Relaxed structures from a DFT study of interstitial C at the coincidence interface of tetragonal MoSi2(110) with two sheets of graphene

They can include metastable forms and reference structures, such as a clean host or a free molecule. Learned potentials proposed many of the starting structures, and made any amorphous part.

A periodic cell (27 Mo and 54 Si atoms), relaxed in r2SCAN+rVV10:
81
Lattice="9.5909 0 0 0 9.5909 0 4.7955 4.7955 11.7096" pbc="T T T"
Mo -0.001 0 0
Mo 3.196 0.001 0.001
Mo 6.393 0.001 0.001
Mo 0 3.198 0.001
Mo 3.196 3.197 0.001
Mo 6.393 3.197 0
Mo -0.001 6.395 0.001
Mo 3.196 6.394 0
Mo 6.393 6.394 0
Si 1.597 1.6 1.287
Si 4.795 1.6 1.287
Si 7.992 1.6 1.287
Si 1.598 4.797 1.287
Si 4.795 4.796 1.287
Si 7.992 4.796 1.287
Si 1.598 7.994 1.287
Si 4.794 7.994 1.287
Si 7.991 7.993 1.287
Si 3.196 3.198 2.617
Si 6.394 3.198 2.617
Si 9.59 3.198 2.617
Si 3.197 6.394 2.617
Si 6.393 6.395 2.616
Si 9.591 6.395 2.617
Si 3.197 9.592 2.617
Si 6.394 9.591 2.617
Si 9.59 9.591 2.616
Mo 1.598 1.6 3.904
Mo 4.795 1.599 3.904
Mo 7.992 1.599 3.904
Mo 1.598 4.796 3.904
Mo 4.795 4.796 3.903
Mo 7.992 4.797 3.904
Mo 1.598 7.994 3.903
Mo 4.795 7.994 3.904
Mo 7.992 7.993 3.903
Si 3.196 3.198 5.19
Si 6.394 3.198 5.19
Si 9.59 3.198 5.191
Si 3.196 6.395 5.19
Si 6.393 6.395 5.19
Si 9.59 6.395 5.191
Si 3.196 9.592 5.191
Si 6.393 9.592 5.191
Si 9.59 9.592 5.19
Si 4.795 4.796 6.52
Si 7.992 4.796 6.52
Si 11.189 4.796 6.52
Si 4.795 7.993 6.52
Si 7.992 7.993 6.52
Si 11.189 7.993 6.52
Si 4.795 11.19 6.52
Si 7.992 11.19 6.52
Si 11.189 11.19 6.52
Mo 3.197 3.197 7.806
Mo 6.394 3.197 7.807
Mo 9.591 3.197 7.807
Mo 3.197 6.394 7.807
Mo 6.394 6.394 7.807
Mo 9.591 6.394 7.807
Mo 3.197 9.591 7.807
Mo 6.394 9.591 7.807
Mo 9.591 9.591 7.806
Si 4.795 4.796 9.093
Si 7.992 4.796 9.094
Si 11.189 4.796 9.094
Si 4.795 7.993 9.094
Si 7.992 7.993 9.094
Si 11.189 7.993 9.094
Si 4.795 11.19 9.094
Si 7.992 11.19 9.094
Si 11.189 11.19 9.094
Si 6.394 6.394 10.423
Si 9.591 6.394 10.423
Si 12.788 6.394 10.423
Si 6.394 9.591 10.423
Si 9.591 9.591 10.423
Si 12.788 9.591 10.423
Si 6.394 12.788 10.423
Si 9.591 12.788 10.423
Si 12.788 12.788 10.423

A periodic cell (1 C, 27 Mo and 54 Si atoms), relaxed in r2SCAN+rVV10:
82
Lattice="9.5909 0 0 0 9.5909 0 4.7955 4.7955 11.7096" pbc="T T T"
Mo 3.201 0.013 0.015
Mo 6.385 0.012 0.015
Mo 3.195 3.21 0.009
Mo 6.392 3.209 0.009
Mo 9.589 3.21 0.004
Mo 3.201 6.407 0.015
Mo 6.385 6.407 0.015
Si 1.584 1.609 1.293
Si 4.793 1.622 1.3
Si 8.002 1.609 1.293
Si 1.584 4.811 1.293
Si 4.793 4.797 1.3
Si 8.003 4.811 1.293
Si 4.793 8.005 1.308
C 9.589 8.01 1.285
Si 1.835 8.004 1.371
Si 7.752 8.004 1.371
Si 3.189 3.209 2.628
Si 6.398 3.209 2.628
Si 9.589 3.209 2.625
Si 3.211 6.378 2.658
Si 6.376 6.378 2.658
Si 9.589 6.406 2.678
Si 3.211 9.632 2.657
Si 6.376 9.632 2.657
Si 9.589 9.602 2.678
Mo 4.793 1.621 3.926
Mo 7.989 1.613 3.918
Mo 11.189 1.612 3.918
Mo 4.793 4.797 3.926
Mo 7.989 4.806 3.919
Mo 11.189 4.806 3.919
Mo 4.793 8.005 3.916
Mo 1.626 8.005 3.955
Mo 7.96 8.005 3.955
Si 3.188 3.209 5.208
Si 6.398 3.209 5.208
Si 9.589 3.209 5.204
Si 3.201 6.404 5.215
Si 6.385 6.404 5.215
Si 9.589 6.424 5.222
Si 3.201 9.606 5.215
Si 6.386 9.606 5.215
Si 9.589 9.586 5.222
Si 4.793 4.807 6.531
Si 7.991 4.81 6.531
Si 11.186 4.81 6.531
Si 4.793 8.005 6.531
Si 7.987 8.005 6.537
Si 11.19 8.005 6.537
Si 4.793 11.203 6.531
Si 7.991 11.2 6.531
Si 11.186 11.2 6.531
Mo 6.396 3.21 7.817
Mo 9.589 3.21 7.818
Mo 12.782 3.21 7.817
Mo 6.397 6.412 7.812
Mo 9.589 6.402 7.823
Mo 12.781 6.411 7.812
Mo 6.396 9.599 7.812
Mo 9.589 9.608 7.823
Mo 12.781 9.599 7.813
Si 4.793 4.816 9.079
Si 7.994 4.818 9.097
Si 11.183 4.818 9.097
Si 4.793 8.005 9.098
Si 7.988 8.005 9.101
Si 11.19 8.005 9.101
Si 4.793 11.195 9.08
Si 7.994 11.193 9.097
Si 11.183 11.193 9.097
Si 6.399 6.406 10.42
Si 9.589 6.422 10.431
Si 12.779 6.406 10.42
Si 6.399 9.605 10.421
Si 9.589 9.589 10.431
Si 12.779 9.605 10.421
Si 6.433 12.801 10.391
Si 9.589 12.801 10.427
Si 12.745 12.801 10.391
Mo 4.793 4.831 11.632
Mo 4.793 11.182 11.635

A periodic cell (1 C, 27 Mo and 54 Si atoms), relaxed in r2SCAN+rVV10:
82
Lattice="9.5909 0 0 0 9.5909 0 4.7955 4.7955 11.7096" pbc="T T T"
Mo 3.236 0.011 0.013
Mo 3.202 3.21 0.006
Mo 6.397 3.213 -0.001
Mo 3.202 6.404 0.006
Mo 6.444 9.602 0.039
Mo 0.102 9.602 0.158
Si 1.624 1.635 1.319
Si 4.817 1.609 1.295
Si 8.015 1.652 1.333
Si 1.614 4.807 1.292
Si 4.787 4.807 1.293
Si 8 4.807 1.295
Si 1.624 7.979 1.319
Si 4.817 8.005 1.295
Si 8.015 7.962 1.333
Si 3.207 3.208 2.624
Si 6.391 3.212 2.626
Si 9.605 3.214 2.628
Si 3.207 6.406 2.624
Si 6.391 6.401 2.627
Si 9.605 6.4 2.628
Si 3.208 9.602 2.629
Si 6.4 9.602 2.631
Si 9.609 9.602 2.668
Mo 1.611 1.617 3.917
Mo 4.799 1.613 3.908
Mo 7.991 1.615 3.909
Mo 4.801 4.807 3.902
Mo 7.989 4.807 3.907
Mo 11.185 4.807 3.9
Mo 1.611 7.996 3.917
Mo 4.8 8 3.908
Mo 7.991 7.999 3.909
Si 3.195 3.204 5.187
Si 6.387 3.211 5.198
Si 9.586 3.209 5.19
Si 3.195 6.409 5.187
Si 6.387 6.403 5.198
Si 9.586 6.405 5.19
Si 3.199 9.602 5.193
Si 6.392 9.602 5.194
Si 9.589 9.602 5.196
Si 4.759 4.807 6.507
Si 7.98 4.807 6.52
Si 11.187 4.807 6.491
Si 4.793 8.005 6.514
Si 7.98 8 6.516
Si 11.183 8.012 6.504
Si 4.793 11.199 6.514
Si 7.98 11.204 6.516
Si 11.183 11.192 6.504
Mo 6.38 3.213 7.817
Mo 9.569 3.201 7.796
Mo 6.381 6.4 7.817
Mo 9.569 6.413 7.796
Mo 12.751 6.437 7.764
Mo 6.396 9.602 7.803
Mo 9.573 9.602 7.797
Mo 12.786 9.602 7.808
Mo 12.752 12.767 7.764
Si 11.137 4.807 9.004
Si 4.774 4.807 9.061
Si 7.992 4.807 9.101
Si 4.81 8.014 9.075
Si 7.984 7.998 9.097
Si 11.151 8.023 9.061
Si 4.809 11.19 9.075
Si 7.984 11.206 9.097
Si 11.151 11.182 9.06
Si 12.754 6.623 10.343
Si 12.754 12.583 10.343
Si 6.403 6.387 10.443
Si 9.601 6.403 10.425
Si 6.403 9.602 10.424
Si 9.582 9.602 10.424
Si 12.789 9.602 10.416
Si 6.404 12.817 10.443
Si 9.601 12.802 10.425
C 13.011 4.808 10.47
Mo 4.796 8.01 11.707
Mo 4.796 11.195 11.707
Mo 11.192 11.196 11.708

A periodic cell (1 C, 27 Mo and 54 Si atoms), relaxed in r2SCAN+rVV10:
82
Lattice="9.5909 0 0 0 9.5909 0 4.7955 4.7955 11.7096" pbc="T T T"
Mo 9.241 9.571 0.805
Mo 2.849 3.178 0.879
Mo 6.043 3.178 0.879
Mo 9.241 3.18 0.865
Mo 2.851 6.37 0.878
Mo 6.04 6.37 0.878
Mo 9.241 6.373 0.868
Mo 2.85 9.569 0.866
Mo 6.041 9.569 0.866
Si 1.27 1.607 2.146
Si 7.621 1.606 2.146
Si 1.302 7.929 2.13
Si 7.59 7.93 2.13
Si 4.446 1.578 2.161
Si 1.247 4.773 2.161
Si 4.446 4.773 2.171
Si 7.644 4.773 2.161
Si 4.446 7.976 2.162
Si 9.244 9.469 3.096
Si 2.846 3.176 3.491
Si 6.045 3.176 3.491
Si 9.241 3.188 3.471
Si 2.851 6.37 3.495
Si 6.04 6.37 3.495
Si 9.241 6.361 3.473
Si 2.858 9.578 3.472
Si 6.032 9.578 3.472
Mo 4.446 4.776 4.781
Mo 7.646 4.783 4.781
Mo 10.836 4.783 4.781
Mo 4.445 7.975 4.781
Mo 7.651 7.989 4.781
Mo 10.83 7.989 4.781
C 9.24 9.643 4.783
Mo 4.446 11.166 4.781
Mo 7.632 11.186 4.78
Mo 10.849 11.186 4.78
Si 2.847 3.176 6.07
Si 6.045 3.176 6.07
Si 9.241 3.186 6.09
Si 2.852 6.369 6.066
Si 6.04 6.369 6.066
Si 9.241 6.359 6.089
Si 2.858 9.579 6.089
Si 6.033 9.579 6.089
Si 9.244 9.448 6.468
Si 4.446 4.773 7.39
Si 7.644 4.772 7.4
Si 10.838 4.772 7.4
Si 7.586 7.928 7.433
Si 10.897 7.926 7.433
Si 4.445 7.976 7.4
Si 4.446 11.169 7.4
Si 7.623 11.195 7.414
Si 10.859 11.196 7.414
Mo 6.04 6.369 8.684
Mo 9.241 6.372 8.693
Mo 12.442 6.369 8.684
Mo 6.041 9.569 8.695
Mo 12.441 9.569 8.695
Mo 6.043 12.768 8.682
Mo 9.241 12.771 8.696
Mo 12.439 12.768 8.682
Mo 9.241 9.572 8.757
Si 4.446 4.77 9.943
Si 7.642 4.774 9.971
Si 10.84 4.774 9.971
Si 4.446 7.971 9.972
Si 7.635 7.964 9.99
Si 10.848 7.964 9.99
Si 4.446 11.17 9.97
Si 7.634 11.178 9.984
Si 10.848 11.178 9.984
Si 6.053 6.382 11.287
Si 9.241 6.374 11.301
Si 12.429 6.383 11.287
Si 6.044 9.57 11.3
Si 9.241 9.567 11.328
Si 12.438 9.57 11.3
Si 6.052 12.76 11.281
Si 9.241 12.767 11.299
Si 12.43 12.759 11.281

A periodic cell (1 C, 27 Mo and 54 Si atoms), relaxed in r2SCAN+rVV10:
82
Lattice="9.5909 0 0 0 9.5909 0 4.7955 4.7955 11.7096" pbc="T T T"
Mo 6.405 0.024 0.031
C 1.603 1.549 0.036
Mo 0.02 3.201 0.034
Mo 3.199 3.2 0.032
Mo 6.405 3.213 0.032
Mo 0.016 6.406 0.032
Mo 3.206 6.407 0.032
Mo 6.406 6.413 0.032
Mo 3.216 9.596 0.028
Mo 9.591 9.593 0.03
Si 4.818 1.61 1.34
Si 7.993 1.61 1.34
Si 1.61 4.83 1.34
Si 4.812 4.82 1.317
Si 8 4.819 1.317
Si 1.61 8.004 1.34
Si 4.807 8.013 1.32
Si 8.005 8.013 1.321
Si 1.613 1.745 1.72
Si 6.406 6.417 2.641
Si 6.406 3.213 2.651
Si 3.266 3.264 2.685
Si 9.545 3.263 2.684
Si 3.207 6.418 2.651
Si 9.604 6.417 2.651
Si 3.228 9.585 2.665
Si 6.406 9.611 2.651
Si 9.583 9.585 2.665
Mo 4.81 1.62 3.946
Mo 8.001 1.62 3.947
Mo 4.811 4.821 3.935
Mo 8 4.821 3.935
Mo 11.202 4.817 3.944
Mo 4.808 8.012 3.933
Mo 8.003 8.012 3.933
Mo 11.201 8.01 3.947
Mo 11.201 11.208 4.008
Si 3.217 3.225 5.241
Si 6.406 3.217 5.223
Si 9.595 3.225 5.241
Si 3.209 6.415 5.222
Si 6.406 6.419 5.194
Si 9.603 6.415 5.222
Si 3.218 9.602 5.235
Si 6.406 9.61 5.221
Si 9.594 9.602 5.235
Si 4.798 4.807 6.538
Si 8.013 4.807 6.537
Si 4.799 8.021 6.533
Si 8.012 8.021 6.532
Si 11.202 8.013 6.55
Si 11.201 4.815 6.552
Si 4.807 11.21 6.551
Si 8.005 11.21 6.551
Si 11.202 11.212 6.579
Mo 6.406 3.213 7.825
Mo 9.605 3.215 7.839
Mo 12.798 3.215 7.839
Mo 3.206 6.415 7.827
Mo 6.405 6.413 7.765
Mo 9.605 6.415 7.827
Mo 6.406 9.611 7.829
Mo 9.607 9.615 7.839
Mo 12.797 9.614 7.839
Si 4.785 4.788 9.107
Si 8.028 4.784 9.105
Si 11.202 4.815 9.121
Si 11.203 8.008 9.122
Si 4.759 8.051 9.093
Si 8.057 8.057 9.09
Si 4.809 11.211 9.122
Si 8.003 11.211 9.122
Si 11.202 11.21 9.132
Si 6.425 6.502 10.057
Si 9.615 6.407 10.433
Si 12.789 6.407 10.433
Si 6.405 9.623 10.434
Si 6.405 12.797 10.432
Si 9.607 9.615 10.456
Si 12.797 9.614 10.456
Si 9.603 12.808 10.452
Si 12.8 12.808 10.452

A periodic cell (53 C, 24 Mo and 48 Si atoms), relaxed in r2SCAN+rVV10 with the first 38 atoms held:
125
Lattice="9.0194 0 0 4.4882 7.8234 0 0.1431 -0.2157 21.3268" pbc="T T T"
C 0.229 -0.022 15.705
C 7.858 0.377 15.692
C 2.656 0.578 15.69
C 1.267 0.98 15.689
C 5.082 1.182 15.696
C 3.694 1.58 15.695
C 7.508 1.781 15.691
C 6.119 2.185 15.692
C 9.935 2.381 15.688
C 8.547 2.784 15.687
C 3.344 2.985 15.715
C 10.973 3.387 15.701
C 5.771 3.59 15.687
C 4.384 3.991 15.701
C 8.198 4.189 15.678
C 6.811 4.592 15.677
C 10.623 4.79 15.678
C 9.237 5.19 15.684
C 4.03 5.392 15.701
C 11.661 5.792 15.689
C 6.461 5.994 15.694
C 5.07 6.396 15.718
C 8.884 6.595 15.711
C 7.495 6.999 15.694
C 11.312 7.197 15.695
C 9.923 7.601 15.713
Si 2.821 0.325 19.046
Si 11.767 5.507 19.044
Si 7.336 0.313 19.058
Si 5.017 1.593 19.059
Si 9.534 1.587 19.059
Mo 2.789 2.919 19.106
Mo 7.305 2.905 19.115
Si 5.071 4.234 19.056
Si 9.578 4.234 19.067
Si 7.263 5.503 19.064
Mo 5.035 6.819 19.105
Mo 9.533 6.828 19.109
Si 2.66 0.524 2.217
Si 7.17 0.524 2.22
Si 4.898 1.82 2.219
Si 9.409 1.82 2.218
Mo 2.647 3.128 2.213
Mo 7.157 3.128 2.216
Si 4.904 4.436 2.221
Si 9.415 4.436 2.221
Si 7.142 5.732 2.221
Si 11.653 5.732 2.221
Mo 4.891 7.039 2.213
Mo 9.4 7.039 2.215
Mo 3.78 1.17 4.464
Mo 8.289 1.174 4.465
Si 1.531 2.481 4.47
Si 6.038 2.482 4.47
Si 3.765 3.774 4.473
Si 8.277 3.779 4.476
Mo 6.02 5.083 4.468
Mo 10.537 5.084 4.468
Si 3.773 6.393 4.473
Si 8.281 6.388 4.475
Si 6.007 7.686 4.468
Si 10.52 7.685 4.47
Si 2.66 0.515 6.728
Si 7.173 0.537 6.736
Si 4.898 1.806 6.734
Si 9.41 1.83 6.733
Mo 2.652 3.115 6.707
Mo 7.16 3.135 6.704
Si 4.907 4.437 6.746
Si 11.65 5.73 6.749
Mo 9.399 7.032 6.703
Mo 4.886 7.053 6.706
Si 9.426 4.435 6.755
Si 7.132 5.732 6.753
Mo 3.775 1.084 8.876
Mo 8.301 1.259 8.887
Mo 5.941 5.062 8.906
Mo 10.616 5.106 8.915
Si 1.548 2.45 8.993
Si 6.073 2.459 8.97
Si 3.792 3.496 8.996
Si 8.241 3.844 8.968
Si 8.314 6.324 8.962
Si 12.77 6.672 8.995
Si 5.997 7.719 8.985
Si 10.487 7.709 8.976
C 3.766 5.085 9.779
C 0.192 -0.103 12.444
C 4.007 0.099 12.423
C 2.618 0.502 12.43
C 6.434 0.701 12.43
C 5.046 1.104 12.43
C 8.861 1.303 12.416
C 7.471 1.706 12.424
C 2.268 1.907 12.445
C 9.901 2.307 12.434
C 7.122 3.11 12.447
C 9.549 3.71 12.44
C 8.161 4.111 12.439
C 7.81 5.516 12.436
C 6.42 5.917 12.449
C 10.236 6.117 12.435
C 8.847 6.518 12.43
C 11.275 7.121 12.445
C 6.069 7.322 12.441
C 4.695 2.509 12.457
C 3.308 2.911 12.474
C 5.735 3.511 12.466
C 2.957 4.312 12.498
C 10.59 4.712 12.456
C 5.383 4.914 12.485
C 3.995 5.315 12.501
C 12.663 6.719 12.473
Mo 3.921 0.958 21.305
Mo 8.432 0.954 21.306
Si 1.679 2.269 21.27
Si 6.189 2.268 21.273
Si 3.9 3.556 21.27
Si 8.41 3.555 21.274
Mo 6.166 4.867 21.308
Mo 10.677 4.869 21.306
Si 3.922 6.18 21.268
Si 8.431 6.182 21.272
Si 6.144 7.466 21.268
Si 10.653 7.467 21.271

A periodic cell (53 C, 24 Mo and 48 Si atoms), relaxed in r2SCAN+rVV10 with the first 38 atoms held:
125
Lattice="9.0194 0 0 4.4882 7.8234 0 0.1431 -0.2157 21.3268" pbc="T T T"
C 0.229 -0.022 15.705
C 7.858 0.377 15.692
C 2.656 0.578 15.69
C 1.267 0.98 15.689
C 5.082 1.182 15.696
C 3.694 1.58 15.695
C 7.508 1.781 15.691
C 6.119 2.185 15.692
C 9.935 2.381 15.688
C 8.547 2.784 15.687
C 3.344 2.985 15.715
C 10.973 3.387 15.701
C 5.771 3.59 15.687
C 4.384 3.991 15.701
C 8.198 4.189 15.678
C 6.811 4.592 15.677
C 10.623 4.79 15.678
C 9.237 5.19 15.684
C 4.03 5.392 15.701
C 11.661 5.792 15.689
C 6.461 5.994 15.694
C 5.07 6.396 15.718
C 8.884 6.595 15.711
C 7.495 6.999 15.694
C 11.312 7.197 15.695
C 9.923 7.601 15.713
Si 2.821 0.325 19.046
Si 11.767 5.507 19.044
Si 7.336 0.313 19.058
Si 5.017 1.593 19.059
Si 9.534 1.587 19.059
Mo 2.789 2.919 19.106
Mo 7.305 2.905 19.115
Si 5.071 4.234 19.056
Si 9.578 4.234 19.067
Si 7.263 5.503 19.064
Mo 5.035 6.819 19.105
Mo 9.533 6.828 19.109
Si 2.659 0.525 2.218
Si 7.17 0.525 2.22
Si 4.898 1.822 2.217
Si 9.407 1.822 2.22
Mo 2.646 3.129 2.213
Mo 7.155 3.129 2.213
Si 4.903 4.437 2.218
Si 9.413 4.436 2.221
Si 7.141 5.733 2.22
Si 11.651 5.733 2.22
Mo 4.889 7.04 2.215
Mo 9.4 7.041 2.215
Mo 3.78 1.172 4.463
Mo 8.29 1.177 4.467
Si 1.529 2.481 4.472
Si 6.039 2.483 4.468
Si 3.762 3.776 4.469
Si 8.272 3.778 4.473
Mo 6.021 5.087 4.464
Mo 10.53 5.082 4.467
Si 3.767 6.395 4.475
Si 8.283 6.392 4.469
Si 6.006 7.691 4.469
Si 10.522 7.688 4.474
Si 2.672 0.52 6.734
Si 4.906 1.819 6.728
Si 9.405 1.821 6.747
Mo 2.655 3.12 6.704
Mo 7.146 3.141 6.706
Si 4.895 4.442 6.73
Si 9.416 4.44 6.745
Si 7.129 5.74 6.735
Mo 4.882 7.043 6.704
Mo 9.408 7.04 6.701
Si 7.175 0.537 6.752
Si 11.646 5.724 6.753
Mo 3.859 1.137 8.875
Mo 8.351 1.241 8.911
Mo 10.472 5.027 8.908
Mo 5.941 5.122 8.883
Si 1.762 2.326 8.996
Si 6.017 2.511 8.984
Si 3.784 3.748 8.984
Si 8.041 3.942 8.996
Si 8.281 6.434 8.973
Si 12.749 6.458 8.969
Si 10.562 7.63 8.961
Si 6.01 7.65 8.975
C 9.408 3.13 9.772
C 4.026 0.059 12.432
C 2.637 0.462 12.447
C 6.454 0.661 12.433
C 5.065 1.063 12.43
C 7.493 1.665 12.446
C 4.714 2.468 12.439
C 5.753 3.469 12.433
C 5.401 4.874 12.416
C 4.011 5.276 12.435
C 7.829 5.474 12.443
C 6.44 5.878 12.421
C 10.254 6.077 12.446
C 8.865 6.479 12.442
C 12.681 6.68 12.439
C 11.292 7.081 12.439
C 6.088 7.283 12.443
C 8.883 1.264 12.47
C 2.286 1.867 12.474
C 9.919 2.267 12.502
C 3.326 2.87 12.46
C 7.142 3.069 12.454
C 9.567 3.67 12.501
C 8.179 4.071 12.475
C 2.974 4.273 12.455
C 10.604 4.673 12.474
C 4.7 7.683 12.453
Mo 3.92 0.959 21.304
Mo 8.432 0.955 21.306
Si 1.679 2.27 21.27
Si 6.189 2.268 21.271
Si 3.9 3.557 21.27
Si 8.41 3.555 21.274
Mo 6.165 4.868 21.307
Mo 10.676 4.869 21.306
Si 3.922 6.181 21.268
Si 8.431 6.183 21.273
Si 6.144 7.467 21.269
Si 10.652 7.467 21.27

A periodic cell (53 C, 24 Mo and 48 Si atoms), relaxed in r2SCAN+rVV10 with the first 38 atoms held:
125
Lattice="9.0194 0 0 4.4882 7.8234 0 0.1431 -0.2157 21.3268" pbc="T T T"
C 0.229 -0.022 15.705
C 7.858 0.377 15.692
C 2.656 0.578 15.69
C 1.267 0.98 15.689
C 5.082 1.182 15.696
C 3.694 1.58 15.695
C 7.508 1.781 15.691
C 6.119 2.185 15.692
C 9.935 2.381 15.688
C 8.547 2.784 15.687
C 3.344 2.985 15.715
C 10.973 3.387 15.701
C 5.771 3.59 15.687
C 4.384 3.991 15.701
C 8.198 4.189 15.678
C 6.811 4.592 15.677
C 10.623 4.79 15.678
C 9.237 5.19 15.684
C 4.03 5.392 15.701
C 11.661 5.792 15.689
C 6.461 5.994 15.694
C 5.07 6.396 15.718
C 8.884 6.595 15.711
C 7.495 6.999 15.694
C 11.312 7.197 15.695
C 9.923 7.601 15.713
Si 2.821 0.325 19.046
Si 11.767 5.507 19.044
Si 7.336 0.313 19.058
Si 5.017 1.593 19.059
Si 9.534 1.587 19.059
Mo 2.789 2.919 19.106
Mo 7.305 2.905 19.115
Si 5.071 4.234 19.056
Si 9.578 4.234 19.067
Si 7.263 5.503 19.064
Mo 5.035 6.819 19.105
Mo 9.533 6.828 19.109
Si 2.655 0.526 2.219
Si 7.165 0.526 2.217
Si 4.893 1.823 2.219
Si 9.403 1.823 2.219
Mo 2.642 3.131 2.215
Mo 7.151 3.131 2.215
Si 4.899 4.439 2.22
Si 9.409 4.438 2.219
Si 7.138 5.735 2.221
Si 11.648 5.735 2.218
Mo 4.886 7.042 2.212
Mo 9.395 7.042 2.212
Mo 3.77 1.173 4.466
Mo 8.28 1.178 4.463
Si 1.523 2.482 4.469
Si 6.027 2.485 4.474
Si 3.762 3.779 4.474
Si 8.267 3.782 4.47
Mo 6.019 5.091 4.467
Mo 10.528 5.086 4.463
Si 3.767 6.398 4.468
Si 8.277 6.395 4.472
Si 6 7.692 4.471
Si 10.51 7.69 4.468
Si 2.654 0.53 6.741
Si 7.153 0.534 6.73
Si 4.885 1.816 6.748
Si 9.386 1.833 6.734
Mo 2.645 3.134 6.701
Mo 7.141 3.135 6.702
Si 9.418 4.436 6.737
Si 7.131 5.736 6.745
Si 11.652 5.734 6.733
Mo 9.402 7.034 6.705
Mo 4.872 7.057 6.705
Si 4.901 4.452 6.752
Mo 3.71 1.114 8.898
Mo 8.202 1.218 8.883
Mo 10.602 5.054 8.887
Mo 6.07 5.151 8.905
Si 1.28 0.032 8.989
Si 5.983 2.546 8.957
Si 10.537 2.527 8.971
Si 3.797 3.719 8.96
Si 8.263 3.745 8.981
Si 8.504 6.239 8.995
Si 12.764 6.427 8.996
Si 10.53 7.666 8.987
C 7.137 7.051 9.765
C 6.536 0.661 12.437
C 8.965 1.264 12.433
C 7.574 1.666 12.425
C 10.002 2.268 12.44
C 4.798 2.468 12.447
C 3.41 2.87 12.448
C 7.224 3.07 12.443
C 5.837 3.471 12.445
C 9.65 3.671 12.427
C 8.261 4.074 12.445
C 3.06 4.274 12.43
C 10.689 4.675 12.415
C 4.096 5.278 12.444
C 10.336 6.081 12.432
C 12.764 6.68 12.448
C 11.376 7.082 12.441
C 4.109 0.062 12.484
C 2.721 0.464 12.498
C 5.147 1.062 12.455
C 2.372 1.866 12.464
C 5.487 4.877 12.454
C 7.911 5.478 12.474
C 6.523 5.88 12.491
C 8.947 6.481 12.469
C 6.171 7.283 12.501
C 4.785 7.683 12.465
Mo 3.918 0.96 21.305
Mo 8.43 0.956 21.306
Si 1.677 2.271 21.271
Si 6.186 2.269 21.272
Si 3.898 3.558 21.27
Si 8.407 3.556 21.274
Mo 6.163 4.869 21.308
Mo 10.674 4.87 21.305
Si 3.92 6.181 21.267
Si 8.428 6.183 21.272
Si 6.142 7.468 21.268
Si 10.65 7.468 21.27

A periodic cell (53 C, 24 Mo and 48 Si atoms), relaxed in r2SCAN+rVV10 with the first 38 atoms held:
125
Lattice="9.0194 0 0 4.4882 7.8234 0 0.1431 -0.2157 21.3268" pbc="T T T"
C 0.229 -0.022 15.705
C 7.858 0.377 15.692
C 2.656 0.578 15.69
C 1.267 0.98 15.689
C 5.082 1.182 15.696
C 3.694 1.58 15.695
C 7.508 1.781 15.691
C 6.119 2.185 15.692
C 9.935 2.381 15.688
C 8.547 2.784 15.687
C 3.344 2.985 15.715
C 10.973 3.387 15.701
C 5.771 3.59 15.687
C 4.384 3.991 15.701
C 8.198 4.189 15.678
C 6.811 4.592 15.677
C 10.623 4.79 15.678
C 9.237 5.19 15.684
C 4.03 5.392 15.701
C 11.661 5.792 15.689
C 6.461 5.994 15.694
C 5.07 6.396 15.718
C 8.884 6.595 15.711
C 7.495 6.999 15.694
C 11.312 7.197 15.695
C 9.923 7.601 15.713
Si 2.821 0.325 19.046
Si 11.767 5.507 19.044
Si 7.336 0.313 19.058
Si 5.017 1.593 19.059
Si 9.534 1.587 19.059
Mo 2.789 2.919 19.106
Mo 7.305 2.905 19.115
Si 5.071 4.234 19.056
Si 9.578 4.234 19.067
Si 7.263 5.503 19.064
Mo 5.035 6.819 19.105
Mo 9.533 6.828 19.109
Si 2.656 0.522 2.22
Si 7.165 0.522 2.221
Si 4.894 1.818 2.221
Si 9.403 1.818 2.221
Mo 2.642 3.126 2.216
Mo 7.152 3.126 2.214
Si 4.899 4.434 2.22
Si 9.409 4.433 2.219
Si 7.138 5.73 2.22
Si 11.648 5.73 2.22
Mo 4.886 7.038 2.216
Mo 9.396 7.038 2.213
Mo 3.777 1.169 4.468
Mo 8.279 1.169 4.468
Si 1.521 2.473 4.475
Si 6.033 2.479 4.474
Si 3.76 3.77 4.471
Si 8.266 3.772 4.471
Mo 6.017 5.082 4.466
Mo 10.528 5.079 4.465
Si 3.765 6.391 4.471
Si 8.279 6.39 4.47
Si 6.004 7.688 4.475
Si 10.512 7.683 4.474
Si 7.166 0.521 6.748
Si 4.889 1.815 6.746
Mo 2.636 3.118 6.703
Mo 7.145 3.137 6.709
Si 4.899 4.446 6.737
Si 9.406 4.423 6.735
Si 7.136 5.736 6.733
Si 11.644 5.714 6.738
Mo 4.886 7.043 6.703
Mo 9.398 7.021 6.707
Si 2.664 0.52 6.751
Si 9.39 1.817 6.753
Mo 8.204 1.146 8.909
Mo 3.852 1.188 8.903
Mo 10.519 4.993 8.888
Mo 6.019 5.164 8.884
Si 1.484 -0.074 8.961
Si 1.555 2.408 8.963
Si 6.008 2.753 8.999
Si 3.723 3.791 8.972
Si 8.25 3.802 9.001
Si 3.798 6.369 8.979
Si 8.288 6.353 8.989
Si 10.535 7.404 8.995
C 6.026 1.166 9.78
C 0.205 -0.042 12.437
C 2.632 0.561 12.441
C 8.871 1.363 12.444
C 2.281 1.966 12.44
C 9.912 2.366 12.431
C 9.56 3.769 12.421
C 8.172 4.169 12.434
C 2.97 4.371 12.429
C 10.6 4.773 12.411
C 5.395 4.971 12.414
C 4.006 5.375 12.429
C 7.823 5.575 12.427
C 6.434 5.977 12.411
C 10.248 6.179 12.442
C 8.859 6.578 12.449
C 12.673 6.779 12.444
C 6.081 7.381 12.425
C 4.021 0.16 12.47
C 6.446 0.76 12.509
C 5.057 1.161 12.51
C 7.484 1.763 12.488
C 4.707 2.564 12.485
C 3.321 2.967 12.455
C 7.134 3.166 12.464
C 5.747 3.565 12.455
C 11.285 7.181 12.475
Mo 3.918 0.957 21.305
Mo 8.43 0.953 21.307
Si 1.677 2.268 21.271
Si 6.186 2.267 21.272
Si 3.898 3.555 21.271
Si 8.407 3.554 21.274
Mo 6.163 4.867 21.308
Mo 10.674 4.867 21.306
Si 3.92 6.179 21.269
Si 8.429 6.181 21.272
Si 6.142 7.466 21.269
Si 10.65 7.466 21.271
